Relaxed point defects in In10Sn6S21 (P1)

Each is one defect in a periodic cell, named by the atoms that it adds and removes. Nearby atoms may have rearranged, and its site needn't be the most stable one. Unless it was free, the lattice is the bulk crystal's, which may come from another functional.

In in place of one S atom (In61S125Sn36, charge -1), loosely relaxed in r2SCAN:
222
Lattice="11.6643 -0.0138 -0.0087 0.1154 15.8142 0.0365 0.2044 2.7185 27.876" pbc="T T T"
S 2.07 9.65 0.137
S 6.073 9.664 0.11
S 2.105 13.825 0.188
S 5.904 13.819 0.189
S 9.83 13.835 0.182
S 9.846 9.763 0.508
Sn 4.176 11.584 0.677
Sn 0.26 11.593 0.763
Sn 8.07 11.752 0.847
S 3.953 6.436 1.467
S 11.61 6.663 1.627
S 7.921 6.706 1.655
In 1.945 8.059 2.217
In 5.926 8.123 2.232
S 1.978 3.522 2.412
S 5.897 3.524 2.41
S 9.764 3.564 2.423
In 9.769 8.24 2.633
S 0.158 15.945 2.582
S 4.031 15.934 2.595
S 7.903 15.945 2.567
In 0.074 4.877 3.5
In 3.942 4.852 3.455
In 7.803 4.881 3.5
In 1.978 1.4 3.62
In 5.86 1.401 3.618
In 9.748 1.401 3.565
In 3.901 9.463 3.617
S 9.827 12.845 3.653
S 5.908 12.623 3.821
S 2.131 12.546 3.851
S 11.563 9.558 3.997
S 7.957 9.606 4.054
In 4.021 14.198 4.7
In 11.751 14.235 4.726
In 7.945 14.266 4.749
S 1.939 6.4 4.765
S 5.925 6.411 4.758
S 9.764 6.402 4.796
In 9.811 10.987 5.388
S 3.937 3.395 5.571
S 7.816 3.392 5.623
S 11.713 3.384 5.625
S 2.076 15.737 5.639
S 5.982 15.767 5.654
S 9.868 15.868 5.668
In 6.064 11.336 5.947
In 7.872 7.949 6.008
In 11.705 7.944 5.986
In 3.968 8.092 6.137
In 1.984 11.398 6.059
In 9.769 4.649 6.843
In 2.009 4.717 6.806
In 5.867 4.717 6.803
S 8.05 12.573 6.79
S 11.609 12.577 6.791
S 4.041 12.61 6.905
S 1.905 9.247 7.232
S 6.015 9.25 7.24
S 9.802 9.182 7.195
S 11.722 6.15 7.887
S 3.944 6.205 7.87
S 7.829 6.15 7.888
Sn 7.683 1.224 8.544
Sn 11.585 1.245 8.57
Sn 3.803 1.259 8.575
S 9.69 3.15 8.948
S 1.934 3.182 8.916
S 5.797 3.157 8.902
S 2.07 14.797 9.163
S 5.99 14.8 9.158
S 9.861 14.812 9.165
In 7.913 12.965 9.389
In 11.775 12.965 9.391
In 4.012 12.987 9.474
Sn 7.852 8.087 9.85
Sn 11.731 8.111 9.827
S 2.062 11.336 9.92
S 5.964 11.337 9.923
S 9.844 11.319 9.921
Sn 3.983 8.193 10.04
Sn 7.201 4.278 10.849
Sn 3.317 4.377 10.828
Sn 11.093 4.354 10.845
S 9.812 6.751 11.035
S 2.041 6.782 11.053
S 5.92 6.76 11.056
S 3.875 1.357 11.234
S 7.757 1.37 11.224
S 11.655 1.363 11.24
In 2.059 15.498 11.64
In 5.955 15.497 11.634
In 9.846 15.497 11.641
S 7.884 13.617 12.046
S 11.777 13.597 12.047
S 3.99 13.613 12.061
In 2.12 11.392 12.415
In 6.038 11.374 12.413
In 9.917 11.362 12.411
S 0.191 9.759 12.795
S 4.069 9.756 12.759
S 7.965 9.751 12.79
S 6.062 4.008 13.343
S 9.946 4.039 13.32
S 2.184 4.057 13.33
Sn 0.631 6.18 13.745
Sn 8.407 6.178 13.716
Sn 4.508 6.123 13.773
S 2.08 15.771 14.205
S 5.966 15.763 14.2
S 9.858 15.765 14.201
Sn 0.64 2.346 14.601
Sn 4.524 2.296 14.608
Sn 8.406 2.34 14.608
In 4.055 14.026 14.729
In 7.951 14.019 14.706
In 11.832 14.018 14.706
S 2.099 12.27 14.805
S 5.984 12.266 14.794
S 9.874 12.261 14.799
S 2.135 7.917 15.322
S 6.024 7.911 15.322
S 9.909 7.911 15.314
Sn 0.228 9.829 15.456
Sn 4.119 9.8 15.453
Sn 8.003 9.817 15.456
S 8.01 5.054 16.239
S 0.241 5.069 16.251
S 4.121 5.063 16.26
S 2.064 1.973 16.97
S 5.944 1.973 16.966
S 9.843 1.974 16.966
S 7.935 14.446 17.286
S 11.826 14.438 17.285
S 4.056 14.453 17.29
In 2.167 6.416 17.421
In 6.045 6.407 17.411
In 9.938 6.392 17.389
S 2.148 10.884 17.915
S 6.017 10.898 17.909
S 9.914 10.883 17.916
In 0.194 3.24 18.269
In 4.064 3.232 18.274
In 7.953 3.233 18.257
In 2.12 15.718 18.629
In 6.004 15.722 18.626
In 9.894 15.713 18.615
S 4.063 7.695 18.893
S 7.95 7.686 18.88
S 11.839 7.685 18.882
In 0.218 12.358 18.878
In 4.081 12.365 18.889
In 7.972 12.352 18.869
S 2.162 4.672 19.303
S 6.052 4.666 19.293
S 9.942 4.663 19.286
S 4.094 17.015 19.919
S 7.983 17.008 19.906
S 11.87 17.001 19.905
In 2.175 9.418 19.972
In 6.009 9.419 19.953
In 9.908 9.432 19.975
S 2.139 13.676 20.178
S 6.017 13.674 20.183
S 9.906 13.657 20.169
S 0.231 10.767 21.033
S 7.97 10.759 21.041
S 4.109 10.777 21.057
Sn 11.746 6.045 21.163
Sn 7.852 6.056 21.181
Sn 3.979 6.023 21.361
S 9.866 7.793 21.939
S 2.088 7.801 21.97
S 5.988 7.806 21.951
S 2.149 3.388 22.449
S 6.048 3.373 22.442
S 9.938 3.37 22.451
Sn 0.525 13.112 22.537
Sn 4.478 13.198 22.511
Sn 8.385 13.227 22.48
In 0.324 17.44 22.529
In 4.198 17.442 22.544
In 8.094 17.44 22.527
S 2.234 15.691 22.996
S 6.121 15.681 22.991
S 10.002 15.679 22.972
Sn 7.353 9.324 23.749
Sn 3.433 9.212 23.821
Sn 11.187 9.267 23.782
S 10.044 11.731 23.906
S 2.266 11.682 23.974
S 6.212 11.739 23.99
S 4.09 5.923 24.485
S 7.976 5.888 24.536
S 11.867 5.895 24.538
In 2.174 4.316 24.795
In 6.011 4.299 24.791
In 9.932 4.274 24.802
S 4.207 17.81 25.228
S 8.092 17.791 25.242
S 0.315 17.806 25.252
In 2.268 15.952 25.532
In 6.162 15.965 25.526
In 10.068 15.962 25.514
S 4.255 14.241 25.922
S 0.336 14.252 25.971
S 8.176 14.288 26.012
S 9.958 8.639 26.058
S 2.166 8.715 26.113
S 6.094 8.728 26.082
Sn 0.73 11.509 26.125
Sn 4.646 11.495 26.128
Sn 8.493 11.648 26.278
Sn 7.994 7.104 26.931
Sn 11.873 7.085 26.952
Sn 4.129 7.273 27.132
S 2.179 4.248 27.329
S 6.048 4.233 27.327
S 9.958 4.232 27.338
In 0.369 18.406 27.839
In 4.222 18.399 27.835
In 8.115 18.41 27.825

In in place of one S atom (In61S125Sn36, charge -3), relaxed in r2SCAN:
222
Lattice="11.6643 -0.0138 -0.0087 0.1154 15.8142 0.0365 0.2044 2.7185 27.876" pbc="T T T"
In 0.16 15.799 0.037
S 2.084 9.693 0.204
S 2.078 13.909 0.187
S 5.901 13.89 0.232
S 9.841 13.919 0.196
S 6.047 9.771 0.291
S 9.854 9.845 0.552
Sn 0.327 11.698 0.818
Sn 4.214 11.761 0.805
Sn 8.12 11.859 0.958
S 3.977 6.487 1.469
S 11.593 6.696 1.611
S 7.835 6.811 1.685
S 5.904 3.536 2.333
In 1.957 8.048 2.251
S 1.961 3.563 2.377
S 9.722 3.602 2.377
In 5.908 8.296 2.5
S 11.633 0.269 2.582
In 9.764 8.242 2.611
S 4.03 16.042 2.623
S 7.929 16.034 2.624
In 3.966 4.824 3.404
In 11.683 4.844 3.465
In 7.781 4.897 3.451
S 9.799 12.838 3.621
S 2.031 13.009 3.631
In 1.954 1.471 3.663
In 5.86 1.478 3.671
In 9.723 1.551 3.761
S 5.883 12.689 3.808
In 3.705 9.403 3.917
S 8.003 9.574 4.05
S 11.586 9.584 3.997
In 7.914 14.235 4.704
In 3.977 14.313 4.735
In 11.782 14.275 4.726
S 1.784 6.22 4.827
S 5.982 6.261 4.768
S 9.784 6.365 4.826
S 3.956 3.274 5.446
In 9.874 11.015 5.406
S 7.854 3.247 5.54
In 2.167 11.198 5.523
S 11.596 3.214 5.562
S 6 15.791 5.679
S 9.854 15.764 5.696
S 2.079 15.881 5.727
In 11.731 7.912 5.93
In 5.989 11.39 5.947
In 7.844 7.917 6.016
In 3.91 7.938 6.284
In 1.95 4.479 6.74
S 0.154 12.424 6.658
In 5.896 4.547 6.762
In 9.727 4.578 6.81
S 8.063 12.528 6.772
S 3.974 12.62 6.86
S 9.816 9.119 7.164
S 6.014 9.264 7.193
S 1.798 9.105 7.377
S 3.927 5.918 7.867
S 7.794 6.077 7.851
S 11.687 5.996 7.998
Sn 7.709 1.017 8.41
Sn 3.843 1.196 8.598
Sn 11.666 1.248 8.587
S 5.898 3.007 8.847
S 1.974 3.089 8.864
S 9.726 3.134 8.944
S 6.055 14.744 9.144
In 11.798 12.857 9.24
S 2.078 14.716 9.188
S 9.906 14.715 9.168
In 4.007 12.915 9.417
In 7.973 12.906 9.367
Sn 0.252 8.423 9.545
Sn 7.836 8.023 9.852
S 2.052 11.239 9.937
S 9.879 11.235 9.887
S 5.994 11.315 9.91
Sn 4.097 8.723 10.332
Sn 11.349 4.718 10.362
Sn 3.731 5.007 10.36
Sn 7.524 3.851 10.863
S 2.109 7.041 10.983
S 7.812 1.242 11.14
S 5.821 6.835 11.087
S 9.764 6.757 11.067
S 3.933 1.281 11.255
S 11.725 1.306 11.279
In 5.949 15.411 11.637
In 9.962 15.404 11.66
In 2.103 15.457 11.658
S 4.038 13.499 12.017
S 11.807 13.489 12.046
S 7.935 13.566 12.033
In 6.017 11.402 12.439
In 9.941 11.387 12.401
In 2.121 11.384 12.462
S 4.082 9.754 12.744
S 0.187 9.742 12.798
S 7.97 9.76 12.758
S 9.91 3.942 13.238
S 2.213 4.117 13.221
S 6.08 3.924 13.281
Sn 8.558 6.204 13.472
Sn 0.742 6.213 13.554
Sn 4.605 6.111 13.69
S 2.121 15.724 14.196
S 5.98 15.745 14.175
S 9.874 15.741 14.201
Sn 0.485 2.539 14.27
Sn 4.399 2.308 14.415
Sn 8.337 2.444 14.694
In 4.056 14.013 14.735
In 7.964 14.014 14.708
In 11.853 14.007 14.7
S 2.11 12.241 14.844
S 9.88 12.233 14.815
S 6.003 12.271 14.821
S 2.127 7.865 15.261
S 6.071 7.871 15.323
S 9.908 7.892 15.275
Sn 0.251 9.79 15.437
Sn 8.003 9.807 15.417
Sn 4.156 9.582 16.139
S 0.213 4.999 16.174
S 4.129 4.981 16.216
S 8.003 4.952 16.232
S 2.078 1.928 16.973
S 5.937 1.943 16.975
S 9.852 1.97 17
In 2.162 6.312 17.294
In 6.057 6.312 17.342
In 9.941 6.308 17.288
S 11.852 14.447 17.296
S 4.089 14.456 17.303
S 7.972 14.459 17.307
S 6.002 10.938 17.941
S 9.887 10.908 17.942
S 2.107 10.938 17.95
In 0.22 3.232 18.209
In 4.02 3.183 18.231
In 7.912 3.224 18.256
S 4.054 7.977 18.419
In 2.149 15.742 18.637
In 6.031 15.734 18.637
In 9.934 15.729 18.641
S 7.923 7.706 18.878
S 11.831 7.712 18.87
In 4.054 12.425 18.926
In 7.996 12.411 18.915
In 11.833 12.404 18.908
S 2.154 4.712 19.262
S 6.014 4.691 19.298
S 9.948 4.702 19.274
In 2.138 9.378 19.942
In 5.992 9.392 19.94
S 8.01 17.022 19.944
S 11.889 17.035 19.936
In 9.899 9.398 19.952
S 4.123 17.02 19.965
S 2.151 13.71 20.215
S 6.023 13.686 20.215
S 9.924 13.693 20.225
S 11.868 10.75 21.039
S 7.939 10.755 21.043
Sn 7.816 6.043 21.076
Sn 11.747 6.053 21.076
S 4.067 10.756 21.056
Sn 3.96 5.804 21.809
S 5.92 7.772 21.926
S 9.844 7.797 21.943
S 2.124 7.791 21.965
S 2.147 3.417 22.447
S 6.038 3.391 22.443
S 9.915 3.4 22.454
Sn 4.203 13.144 22.517
In 0.291 17.443 22.537
In 8.099 17.426 22.543
Sn 8.076 13.04 22.588
Sn 11.89 13.004 22.591
In 4.202 17.431 22.555
S 2.255 15.737 23.038
S 6.141 15.703 23.041
S 10.03 15.71 23.037
Sn 11.166 9.213 23.771
Sn 3.404 9.299 23.817
Sn 7.272 9.265 23.775
S 2.204 11.71 24.012
S 6.106 11.722 23.988
S 9.957 11.668 23.951
S 4.063 5.87 24.462
S 0.22 5.949 24.557
S 7.927 5.923 24.559
In 2.112 4.25 24.833
In 6.026 4.24 24.819
In 9.918 4.349 24.776
S 0.338 17.897 25.28
S 4.225 17.873 25.27
S 8.078 17.854 25.292
In 2.258 16.011 25.555
In 6.18 16.004 25.562
In 10.072 15.998 25.553
S 0.345 14.303 26.015
S 4.259 14.315 26.006
S 9.931 8.635 26.055
S 6.074 8.758 26.129
S 8.171 14.328 26.075
S 2.148 8.792 26.154
Sn 0.699 11.519 26.239
Sn 4.591 11.633 26.284
Sn 8.433 11.69 26.47
Sn 7.964 7.108 26.958
Sn 11.862 7.11 26.965
S 9.956 4.317 27.317
Sn 4.096 7.43 27.304
S 2.182 4.323 27.359
S 6.049 4.296 27.353
In 4.223 18.482 27.889
In 8.132 18.514 27.895

In in place of one S atom (In61S125Sn36, charge +2, atomic moments summing to 0.6 μB), loosely relaxed in r2SCAN:
222
Lattice="11.6643 -0.0138 -0.0087 0.1154 15.8142 0.0365 0.2044 2.7185 27.876" pbc="T T T"
S 2.123 13.787 0.219
S 5.893 13.775 0.2
S 9.828 13.845 0.197
S 6.029 9.688 0.284
S 2.056 9.678 0.412
S 9.873 9.704 0.421
Sn 4.149 11.699 0.539
Sn 8.015 11.605 0.816
Sn 0.213 11.589 0.851
S 11.579 6.545 1.546
S 3.914 6.715 1.601
S 7.847 6.676 1.658
S 9.744 3.527 2.31
In 1.823 7.974 2.311
S 1.999 3.602 2.369
S 5.88 3.603 2.381
In 5.933 8.185 2.446
In 9.784 8.186 2.507
S 7.886 15.949 2.558
S 0.178 15.985 2.582
S 4.008 16.016 2.587
In 4.042 10.642 3.292
In 11.661 4.806 3.399
In 3.942 4.924 3.435
In 7.864 4.862 3.421
In 9.741 1.405 3.495
In 1.962 1.513 3.631
In 5.858 1.463 3.556
S 0.121 9.464 3.741
S 9.841 12.947 3.662
S 5.833 12.635 3.829
S 2.124 12.681 3.816
S 8.057 9.609 3.897
S 9.828 6.443 4.707
S 2.121 6.615 4.662
In 4.003 14.366 4.664
S 5.832 6.568 4.755
In 8.001 14.414 4.798
In 11.747 14.384 4.775
In 9.75 11.163 5.388
S 0.101 3.494 5.571
S 3.939 3.479 5.562
S 7.839 3.51 5.57
S 5.989 15.84 5.62
S 2.086 15.862 5.663
S 9.879 15.995 5.679
In 7.902 8.026 5.919
In 11.759 8.006 5.878
In 1.991 11.556 6.042
In 3.969 7.859 6.082
In 5.97 11.571 6.084
In 5.9 4.74 6.841
In 9.803 4.76 6.843
S 8.039 12.679 6.796
S 11.599 12.658 6.782
In 2.022 4.696 6.874
S 3.977 12.831 6.925
S 2.082 9.314 6.979
S 5.882 9.311 6.962
S 9.866 9.299 7.021
S 0.119 6.266 7.787
S 7.849 6.275 7.805
S 3.94 6.165 7.927
Sn 3.818 1.265 8.606
Sn 7.702 1.274 8.597
Sn 11.593 1.276 8.612
S 5.818 3.193 8.926
S 9.704 3.224 8.924
S 1.923 3.184 8.956
S 2.056 14.839 9.2
S 5.989 14.836 9.189
S 9.854 14.822 9.187
In 11.769 12.991 9.424
In 4.004 13.027 9.524
In 7.915 13.004 9.453
S 9.838 11.328 9.886
S 2.057 11.35 9.874
S 5.959 11.354 9.868
Sn 7.867 8.148 9.956
Sn 11.767 8.182 9.993
Sn 3.988 8.253 10.148
Sn 3.309 4.345 10.925
Sn 7.193 4.3 10.93
Sn 11.079 4.342 10.909
S 9.834 6.789 11.029
S 2.046 6.806 11.113
S 5.951 6.789 11.079
S 3.871 1.375 11.258
S 7.766 1.384 11.259
S 11.635 1.38 11.267
In 2.048 15.515 11.676
In 5.957 15.512 11.669
In 9.842 15.495 11.669
S 3.99 13.601 12.073
S 7.87 13.598 12.064
S 11.772 13.585 12.054
In 2.1 11.388 12.386
In 6.03 11.378 12.384
In 9.899 11.356 12.389
S 4.06 9.754 12.729
S 0.177 9.741 12.752
S 7.948 9.739 12.756
S 9.916 4.016 13.34
S 2.151 4.027 13.358
S 6.032 4 13.36
Sn 4.471 6.127 13.818
Sn 8.357 6.146 13.8
Sn 0.586 6.156 13.798
S 2.068 15.739 14.23
S 5.956 15.733 14.225
S 9.843 15.724 14.223
Sn 0.592 2.313 14.623
Sn 4.486 2.28 14.639
Sn 8.371 2.294 14.616
In 7.936 13.977 14.738
In 11.823 13.976 14.73
S 2.089 12.222 14.794
S 5.966 12.219 14.792
S 9.865 12.213 14.79
In 4.044 13.991 14.755
S 2.128 7.89 15.328
S 6.013 7.889 15.333
S 9.899 7.886 15.329
Sn 0.228 9.799 15.459
Sn 4.12 9.796 15.463
Sn 8.003 9.801 15.453
S 0.219 5.029 16.262
S 4.109 5.031 16.263
S 7.997 5.025 16.25
S 2.043 1.936 16.982
S 5.934 1.931 16.978
S 9.821 1.927 16.972
S 4.035 14.402 17.315
S 7.924 14.394 17.307
S 11.81 14.387 17.307
In 2.144 6.375 17.421
In 6.039 6.372 17.421
In 9.926 6.365 17.416
S 2.145 10.842 17.924
S 6.019 10.841 17.923
S 9.906 10.843 17.927
In 0.167 3.19 18.281
In 4.057 3.18 18.285
In 7.946 3.181 18.277
In 2.097 15.678 18.632
In 5.99 15.671 18.631
In 9.876 15.67 18.62
S 4.056 7.649 18.892
S 7.946 7.64 18.886
S 11.834 7.637 18.878
In 4.091 12.308 18.909
In 7.967 12.306 18.906
In 11.87 12.29 18.893
S 2.157 4.625 19.302
S 6.042 4.62 19.299
S 9.927 4.613 19.297
S 4.079 16.962 19.924
S 7.969 16.961 19.919
S 11.854 16.954 19.918
In 2.134 9.399 19.99
In 6.029 9.39 19.984
In 9.908 9.394 19.989
S 2.125 13.625 20.194
S 6.012 13.622 20.195
S 9.893 13.621 20.192
S 4.104 10.731 21.066
S 7.981 10.716 21.075
S 11.876 10.724 21.051
Sn 3.964 6.014 21.167
Sn 7.847 6.016 21.181
Sn 11.741 6.002 21.168
S 9.871 7.747 21.947
S 2.084 7.752 21.946
S 5.975 7.76 21.954
S 2.16 3.341 22.444
S 6.047 3.341 22.443
S 9.936 3.319 22.455
Sn 0.694 13.201 22.529
Sn 8.509 13.261 22.524
In 0.334 17.414 22.527
In 4.213 17.41 22.523
In 8.089 17.409 22.521
Sn 4.567 13.141 22.551
S 2.227 15.641 23.003
S 6.121 15.638 22.989
S 10 15.637 23.011
Sn 7.379 9.255 23.697
Sn 3.435 9.206 23.758
Sn 11.231 9.217 23.76
S 2.301 11.68 24.015
S 10.091 11.69 24.019
S 6.207 11.66 24.067
S 0.223 5.872 24.512
S 7.965 5.876 24.538
S 4.104 5.872 24.552
In 6.044 4.239 24.796
In 2.168 4.252 24.79
In 9.932 4.284 24.772
S 4.201 17.774 25.226
S 8.07 17.751 25.244
S 0.325 17.752 25.258
In 2.271 15.937 25.54
In 6.161 15.933 25.513
In 10.059 15.916 25.552
S 4.238 14.193 25.91
S 6.062 8.671 26.046
S 0.375 14.226 26.045
S 8.156 14.228 26.012
S 2.189 8.633 26.066
S 9.977 8.616 26.053
Sn 4.739 11.286 26.233
Sn 0.753 11.534 26.169
Sn 8.53 11.541 26.186
Sn 0.231 7.054 26.933
Sn 8.012 7.1 26.938
Sn 4.114 7.085 26.953
S 2.162 4.201 27.333
S 6.057 4.186 27.345
S 9.952 4.236 27.303
In 0.331 18.383 27.824
In 4.218 18.368 27.815
In 8.144 18.392 27.796

In in place of one S atom (In61S125Sn36, charge +4, atomic moments summing to 0.7 μB), loosely relaxed in r2SCAN:
222
Lattice="11.6643 -0.0138 -0.0087 0.1154 15.8142 0.0365 0.2044 2.7185 27.876" pbc="T T T"
S 2.01 13.931 0.21
S 5.906 14.016 0.198
S 9.788 14.005 0.192
In 1.964 5.364 0.294
S 9.767 9.749 0.491
S 5.86 9.752 0.495
S 1.99 9.831 0.569
Sn 7.829 11.523 0.977
Sn 3.94 11.579 1.018
Sn 11.713 11.569 1.005
S 3.814 6.743 1.682
S 7.811 6.703 1.651
S 0.138 6.755 1.691
S 5.817 3.693 2.429
S 9.78 3.687 2.427
S 3.908 0.274 2.544
S 7.777 0.322 2.546
S 11.649 0.265 2.538
S 1.968 3.717 2.482
In 5.883 8.293 2.57
In 9.743 8.292 2.568
In 1.985 8.37 2.664
In 1.952 1.479 3.548
In 7.804 4.964 3.528
In 5.833 1.56 3.615
In 9.733 1.554 3.612
In 3.941 5.019 3.595
In 11.668 5.006 3.588
S 2.028 12.904 3.726
S 5.923 12.912 3.714
S 9.797 12.907 3.702
S 7.817 9.564 3.841
S 3.959 9.586 3.88
S 11.672 9.58 3.879
S 5.862 6.579 4.697
S 9.777 6.572 4.694
In 3.995 14.406 4.714
In 7.878 14.411 4.71
In 11.757 14.395 4.705
S 1.987 6.571 4.793
S 7.813 3.534 5.619
S 3.919 3.542 5.655
S 11.705 3.534 5.651
In 5.922 11.45 5.703
In 9.818 11.429 5.68
In 2.036 11.462 5.731
S 2.065 15.969 5.66
S 5.956 15.968 5.669
S 9.84 15.962 5.666
In 3.941 8.097 5.999
In 7.825 8.101 5.977
In 11.709 8.085 5.999
S 3.985 12.722 6.791
S 7.875 12.708 6.773
S 11.75 12.708 6.778
In 1.991 4.818 6.943
In 5.879 4.78 6.925
In 9.769 4.778 6.921
S 1.999 9.4 7.049
S 5.897 9.394 7.04
S 9.764 9.389 7.038
S 7.832 6.303 7.816
S 3.964 6.316 7.864
S 11.707 6.305 7.864
Sn 3.753 1.165 8.447
Sn 11.529 1.151 8.443
Sn 7.639 1.151 8.452
S 9.699 3.147 8.918
S 1.926 3.167 8.933
S 5.819 3.151 8.92
S 2.068 14.829 9.146
S 5.958 14.825 9.15
S 9.843 14.819 9.143
In 3.99 12.969 9.398
In 7.876 12.958 9.382
In 11.762 12.958 9.385
S 2.045 11.338 9.883
S 5.932 11.329 9.878
S 9.821 11.324 9.873
Sn 0.127 8.287 10.09
Sn 4.014 8.276 10.076
Sn 7.91 8.286 10.087
Sn 3.609 4.018 10.836
Sn 7.495 4.014 10.833
Sn 11.384 4.017 10.815
S 2.055 6.836 11.077
S 5.951 6.838 11.068
S 9.829 6.829 11.073
S 3.863 1.343 11.159
S 7.747 1.338 11.164
S 11.632 1.335 11.154
In 2.049 15.471 11.644
In 9.825 15.453 11.645
In 5.938 15.457 11.654
S 3.984 13.612 11.998
S 7.872 13.601 11.999
S 11.755 13.603 11.993
In 2.129 11.39 12.386
In 6.015 11.391 12.382
In 9.901 11.393 12.376
S 4.071 9.748 12.734
S 7.958 9.748 12.734
S 0.178 9.757 12.734
S 2.146 3.932 13.212
S 6.031 3.946 13.204
S 9.912 3.922 13.196
Sn 8.64 6.237 13.445
Sn 4.751 6.266 13.426
Sn 0.868 6.252 13.451
S 5.946 15.745 14.193
S 9.824 15.742 14.184
S 2.054 15.758 14.177
Sn 0.519 2.393 14.578
Sn 4.402 2.428 14.579
Sn 8.297 2.38 14.561
In 4.035 14.022 14.704
In 7.916 14.009 14.721
In 11.812 14.011 14.691
S 5.97 12.239 14.77
S 9.865 12.244 14.762
S 2.091 12.259 14.767
S 2.163 7.856 15.278
S 6.056 7.875 15.272
S 9.942 7.868 15.272
Sn 0.253 9.754 15.439
Sn 4.13 9.754 15.442
Sn 8.026 9.76 15.438
S 0.235 4.912 16.216
S 4.121 4.9 16.211
S 8.009 4.92 16.211
S 2.072 1.873 16.937
S 9.85 1.885 16.947
S 5.958 1.887 16.965
In 2.177 6.258 17.311
In 6.053 6.265 17.266
In 9.965 6.254 17.267
S 7.95 14.347 17.333
S 4.062 14.398 17.305
S 11.845 14.39 17.291
S 6.046 10.825 17.941
S 10.008 10.833 17.916
S 2.191 10.87 17.952
In 0.185 3.141 18.202
In 4.038 3.132 18.196
In 7.946 3.132 18.178
In 2.127 15.675 18.618
In 6.018 15.661 18.617
In 9.905 15.66 18.599
S 0.187 7.612 18.836
S 4.035 7.589 18.803
S 7.959 7.636 18.844
In 8.049 12.243 18.908
In 0.249 12.337 18.863
In 4.152 12.327 18.859
S 2.137 4.583 19.271
S 9.91 4.639 19.266
S 6.047 4.652 19.268
In 2.197 9.281 19.904
In 9.95 9.316 19.948
S 7.992 16.948 19.906
S 11.877 16.945 19.907
S 4.1 16.951 19.921
In 6.158 9.353 19.993
S 2.157 13.599 20.21
S 6.023 13.601 20.22
S 9.974 13.612 20.207
Sn 7.941 5.887 20.939
Sn 4.088 5.926 20.979
Sn 11.815 5.911 20.998
S 8.076 10.708 21.032
S 0.278 10.61 21.103
S 4.15 10.616 21.1
S 5.989 7.685 21.935
S 2.17 7.735 21.956
S 9.989 7.697 21.966
S 6.034 3.339 22.333
S 9.924 3.341 22.329
S 2.137 3.346 22.404
Sn 8.601 13.214 22.497
Sn 0.822 13.383 22.534
Sn 4.702 13.355 22.549
In 0.301 17.439 22.505
In 8.095 17.431 22.475
In 4.198 17.452 22.495
S 2.192 15.675 23.067
S 6.088 15.691 23.077
S 9.953 15.682 23.071
Sn 11.824 9.137 23.272
Sn 4.168 9.155 23.276
S 10.017 11.637 24.114
S 2.211 11.737 24.077
S 6.053 11.666 24.108
Sn 8.007 8.3 24.192
S 0.212 5.833 24.509
S 4.082 5.83 24.501
S 7.983 5.765 24.622
In 6.033 4.143 24.706
In 9.924 4.128 24.707
In 2.144 4.157 24.787
S 4.157 17.845 25.213
S 11.923 17.842 25.207
S 8.044 17.96 25.24
In 2.205 15.933 25.619
In 6.083 15.947 25.625
In 9.984 15.946 25.613
Sn 8.092 11.615 25.964
Sn 0.317 11.661 25.963
Sn 4.212 11.65 25.994
S 4.158 14.3 26.131
S 8.039 14.305 26.099
S 11.919 14.29 26.114
S 6.114 8.432 26.267
S 9.862 8.428 26.27
Sn 4.475 6.597 26.881
Sn 11.505 6.577 26.885
S 2.126 4.308 27.334
S 5.921 4.382 27.295
S 9.996 4.384 27.296
Sn 7.987 7.296 27.66
In 4.141 18.41 27.847
In 11.977 18.404 27.841
In 8.062 18.427 27.877
